Relaxed point defects in Ta5Nb7 (Cmmm)

Each is one defect in a periodic cell, named by the atoms that it adds and removes. Nearby atoms may have rearranged, and its site needn't be the most stable one. Unless it was free, the lattice is the bulk crystal's, which may come from another functional.

One interstitial O atom (Nb28OTa20), relaxed in r2SCAN with the lattice free:
49
Lattice="6.5875 0 6.6709 -6.5879 0 6.6713 -3.2937 -9.9124 -3.3355" pbc="T T T"
Ta -3.308 -6.616 -0.027
Nb -0.024 -6.605 -0.017
Ta -0.011 -3.296 0.016
Ta -0.005 0 0.086
Nb -4.996 -8.218 1.591
Nb -1.626 -8.225 1.59
Nb 1.6 -8.225 1.735
Ta -1.652 -4.968 1.668
Ta 1.626 -4.968 1.657
Nb -1.714 -1.683 1.667
Ta -0.021 0 3.239
Nb -6.61 -6.576 3.328
Ta -3.31 -6.649 3.305
Nb -0.001 -6.605 3.342
Nb -3.298 -3.337 3.333
Ta -0.015 -3.296 3.309
Nb 3.27 -3.307 3.319
Nb 3.29 0 3.332
Ta 3.283 -6.616 3.352
Nb -1.702 -1.694 4.926
Nb 1.668 -1.687 4.926
Nb -4.908 -8.309 4.996
Nb -1.706 -8.309 5
Nb -8.193 -8.23 4.994
Nb 1.58 -8.23 5.003
Ta -4.958 -4.995 4.997
Ta -1.655 -4.995 4.999
Ta 1.642 -4.944 5.003
Ta 4.92 -4.944 4.992
Nb -4.911 -1.694 5.07
Nb 4.894 -1.687 5.07
Ta -0.021 0 6.284
Ta -0.016 -3.263 6.64
Ta -3.303 -6.649 6.692
Nb -0.004 -6.576 6.668
Nb -3.316 -3.337 6.664
Nb 3.292 -3.307 6.677
Nb -3.3 0 6.659
Nb 3.272 0 6.664
Ta -1.665 -4.917 8.333
Ta 1.639 -4.917 8.335
Nb -4.9 -1.683 8.329
Nb -1.614 -1.603 8.331
Nb 1.588 -1.603 8.336
O -0.013 0 8.334
Nb -1.618 -8.218 8.405
Ta -0.009 -3.263 10.027
Nb 3.274 0 10.008
Ta -0.005 0 10.383

One Ta vacancy (Nb28Ta19), relaxed in r2SCAN:
47
Lattice="-6.6104 0 6.602 6.6104 0 6.602 -9.9156 9.9121 0" pbc="T T T"
Nb -1.553 1.58 1.569
Nb -8.362 8.332 1.569
Ta -4.958 4.956 1.669
Nb -3.305 0 3.301
Nb 3.305 0 3.301
Nb -3.306 3.298 3.31
Ta -0.001 3.252 3.289
Nb -6.609 6.614 3.31
Ta -9.914 6.66 3.289
Ta 0 0 3.434
Nb -1.715 1.664 4.927
Nb 1.717 1.686 4.927
Ta -8.279 4.961 4.935
Ta -4.958 4.956 4.937
Ta -1.637 4.951 4.935
Nb -11.632 8.226 4.927
Nb -8.2 8.248 4.927
Nb -5.074 1.549 5.044
Nb -4.842 8.363 5.044
Ta 0 0 6.602
Nb 3.249 0.012 6.602
Nb -9.901 3.302 6.602
Nb -3.324 3.276 6.602
Ta 0.006 3.253 6.602
Ta -6.618 3.378 6.602
Ta -3.298 6.535 6.602
Nb -6.592 6.636 6.602
Nb -0.015 6.61 6.602
Ta -9.921 6.659 6.602
Nb -13.165 9.9 6.602
Nb -5.074 1.549 8.16
Nb -4.842 8.363 8.16
Nb -1.715 1.664 8.277
Nb 1.717 1.686 8.277
Ta -8.279 4.961 8.269
Ta -4.958 4.956 8.267
Ta -1.637 4.951 8.269
Nb -11.632 8.226 8.277
Nb -8.2 8.248 8.277
Ta 0 0 9.77
Nb -3.306 3.298 9.894
Ta -0.001 3.252 9.915
Nb -6.609 6.614 9.894
Ta -9.914 6.66 9.915
Ta -4.958 4.956 11.535
Nb -1.553 1.58 11.634
Nb -8.362 8.332 11.634

One Nb vacancy (Nb27Ta20), relaxed in r2SCAN:
47
Lattice="-6.6104 0 6.602 6.6104 0 6.602 -9.9156 9.9121 0" pbc="T T T"
Nb -8.183 8.361 1.556
Nb -1.654 1.691 1.693
Ta -4.961 4.972 1.657
Ta 0 0 3.301
Nb -3.305 3.304 3.31
Ta -0.001 3.25 3.305
Nb -6.61 6.608 3.292
Ta -9.915 6.662 3.297
Nb 3.305 0 3.364
Nb 1.649 1.67 4.912
Ta -4.954 4.94 4.945
Ta -8.263 4.956 4.948
Ta -1.653 4.956 4.94
Nb -8.261 8.221 4.908
Nb -4.954 8.242 4.912
Nb -4.882 1.579 5.033
Nb -1.733 1.551 5.046
Nb -11.644 8.333 5.033
Nb 3.305 0 6.602
Ta 6.481 0.017 6.602
Ta -6.603 3.246 6.602
Ta -0.009 3.238 6.602
Nb -9.926 3.324 6.602
Nb -3.301 3.376 6.602
Nb -0.004 6.536 6.602
Nb -6.601 6.588 6.602
Ta -9.923 6.666 6.602
Ta -3.296 6.674 6.602
Ta -9.786 9.895 6.602
Nb -4.882 1.579 8.171
Nb -1.733 1.551 8.158
Nb -11.644 8.333 8.171
Nb 1.649 1.67 8.291
Ta -4.954 4.94 8.259
Ta -8.263 4.956 8.256
Ta -1.653 4.956 8.264
Nb -8.261 8.221 8.295
Nb -4.954 8.242 8.291
Nb 3.305 0 9.84
Ta 0 0 9.903
Nb -3.305 3.304 9.894
Ta -0.001 3.25 9.899
Nb -6.61 6.608 9.912
Ta -9.915 6.662 9.907
Nb -1.654 1.691 11.51
Ta -4.961 4.972 11.547
Nb -8.183 8.361 11.648
